Relaxed point defects in YTaN2 (Pnma)

Each is one defect in a periodic cell, named by the atoms that it adds and removes. Nearby atoms may have rearranged, and its site needn't be the most stable one. Unless it was free, the lattice is the bulk crystal's, which may come from another functional.

One interstitial H atom (HN32Ta16Y16), relaxed in r2SCAN with the lattice free:
65
Lattice="5.6533 6.4674 -0.0034 5.6467 0 11.0009 22.6001 0 21.9949" pbc="T T T"
Ta 3.288 2.443 1.24
N 4.745 2.445 2.648
N 7.569 5.67 2.808
Y 3.339 0.82 3.979
Ta 6.115 2.451 4.218
N 7.031 4.059 5.446
N 9.952 5.67 5.524
Ta 5.199 0.843 6.737
Y 7.978 2.425 6.974
N 9.414 3.973 8.117
N 6.575 0.822 8.319
Y 10.809 2.429 9.487
Y 10.84 5.67 9.489
Ta 8.038 0.824 9.724
N 12.763 2.436 10.941
N 12.764 5.67 10.935
N 9.851 0.82 11.029
N 9.851 4.068 11.009
Ta 14.588 2.429 12.237
Ta 14.584 5.67 12.232
Y 11.798 0.823 12.504
Y 11.81 4.053 12.474
N 16.045 2.426 13.645
N 16.043 5.67 13.642
N 13.218 2.439 13.812
N 18.867 5.67 13.829
Y 14.639 0.82 14.986
Y 14.639 4.051 14.977
Ta 17.415 2.421 15.215
Ta 17.412 5.67 15.226
N 12.663 0.814 16.45
N 18.316 4.058 16.446
N 15.602 2.431 16.515
N 21.247 5.67 16.513
Ta 16.511 0.805 17.744
Ta 16.499 4.028 17.734
Y 19.278 2.447 17.972
Y 19.281 5.67 17.983
N 15.053 0.812 19.149
N 20.706 4.06 19.146
N 17.879 0.826 19.316
N 17.875 4.05 19.317
H 25.555 5.67 20.181
Y 22.109 2.442 20.484
Y 22.109 5.67 20.496
Ta 19.33 0.859 20.735
Ta 19.338 4.048 20.721
N 24.063 2.435 21.938
N 21.151 0.804 22.006
N 21.151 4.052 22.027
N 24.074 5.67 21.961
Ta 25.872 5.67 23.254
Y 23.11 0.818 23.472
Y 23.098 4.049 23.502
N 27.343 5.67 24.644
N 24.518 2.432 24.809
Y 25.939 4.052 25.983
Ta 28.716 5.67 26.214
N 23.978 0.813 27.444
N 26.902 2.44 27.513
Ta 27.811 4.067 28.742
Y 30.582 5.67 28.967
N 26.36 0.898 30.115
N 29.179 4.046 30.314
Ta 30.63 4.012 31.732
